Relaxed surfaces of Hf7Ca2O16 (R-3)

Miller indices refer to the conventional cell with roughly a = 6.3 Å, c = 26.4 Å. A slab's termination, or an adsorbate's site, needn't be the most stable one. Unless it was free, the lattice is the bulk crystal's, which may come from another functional.

A (2-1-13) slab (8 Ca, 28 Hf and 64 O atoms), relaxed in r2SCAN:
100
Lattice="9.5145 0 0 2.104 10.7555 0 0 0 25.9205" pbc="T T F"
O 9.138 1.847 7.53
O 10.606 9.144 7.494
O 4.108 10.326 7.476
O 5.181 0.839 7.598
O 2.557 3.087 7.562
O 5.724 4.833 7.995
O 3.481 6.907 8.027
O 6.395 7.76 8.077
Hf 3.386 1.14 8.239
Hf 2.106 10.741 8.221
Hf 3.798 4.652 8.45
Ca 6.771 2.356 8.455
Hf 4.653 8.593 8.537
Ca 8.169 9.575 8.464
Hf 0.707 3.225 8.555
Hf 7.341 5.99 8.642
Hf 1.542 7.479 8.608
O 8.414 4.24 8.653
O 9.019 7.211 8.743
O 1.739 5.194 8.94
O 4.276 2.761 9.343
O 7.897 0.324 9.438
O 1.411 1.351 9.443
O 5.8 10.175 9.368
O 2.692 9.124 9.493
O 4.043 5.044 10.436
O 0.767 3.516 10.593
O 7.075 6.002 10.576
O 1.523 7.165 10.612
O 4.738 8.076 10.588
O 6.491 2.222 10.948
O 7.985 9.866 10.932
Hf 1.932 5.178 11.152
Hf 7.456 0.412 11.445
O 3.651 1.192 11.42
Hf 4.638 2.966 11.368
Hf 6.013 9.869 11.367
Hf 1.544 1.759 11.538
Ca 8.82 7.602 11.529
Ca 8.107 3.961 11.553
Hf 2.763 8.547 11.577
Hf 5.375 6.38 11.773
O 9.052 1.635 12.002
O 10.476 9.362 12
O 3.899 10.314 11.953
O 2.678 3.498 12.229
O 5.766 4.446 12.302
O 6.543 8.019 12.274
O 9.913 5.507 12.401
O 3.332 6.591 12.379
O 7.012 0.488 13.52
O 6.182 10.16 13.542
O 1.645 1.549 13.618
O 2.971 8.732 13.647
O 4.732 2.497 13.691
O 7.873 4.36 13.918
O 8.553 7.389 13.92
O 5.616 6.436 13.967
Hf 4.139 10.371 14.147
Hf 6.751 8.204 14.344
Ca 8.818 2.034 14.367
Hf 5.866 4.236 14.383
Ca 10.209 9.149 14.391
O 3.76 4.803 14.501
Hf 9.469 5.583 14.476
Hf 2.772 3.029 14.552
Hf 3.502 6.881 14.554
Hf 5.479 0.817 14.768
O 0.919 3.774 14.972
O 1.53 6.885 14.989
O 6.644 2.479 15.327
O 4.776 8.675 15.333
O 7.992 9.586 15.308
O 2.439 10.749 15.344
O 3.367 0.952 15.485
O 6.823 7.627 16.428
O 5.999 4.644 16.477
O 9.028 5.671 16.482
O 3.135 3.234 16.578
O 3.715 6.576 16.553
O 5.672 0.801 16.98
O 10.01 9.54 17.177
Hf 0.069 0.005 17.278
O 8.511 1.755 17.268
Hf 7.972 9.271 17.313
Hf 6.703 2.77 17.366
Hf 4.861 8.158 17.383
Hf 3.612 1.343 17.471
Ca 10.154 3.639 17.466
Ca 10.86 7.175 17.457
Hf 4.024 4.855 17.681
Hf 7.408 6.009 17.7
O 3.119 8.991 17.844
O 1.686 1.162 17.925
O 6.034 9.844 17.894
O 2.23 5.156 18.323
O 4.853 2.908 18.358
O 7.787 4.148 18.391
O 5.406 6.425 18.444
O 8.423 7.607 18.427
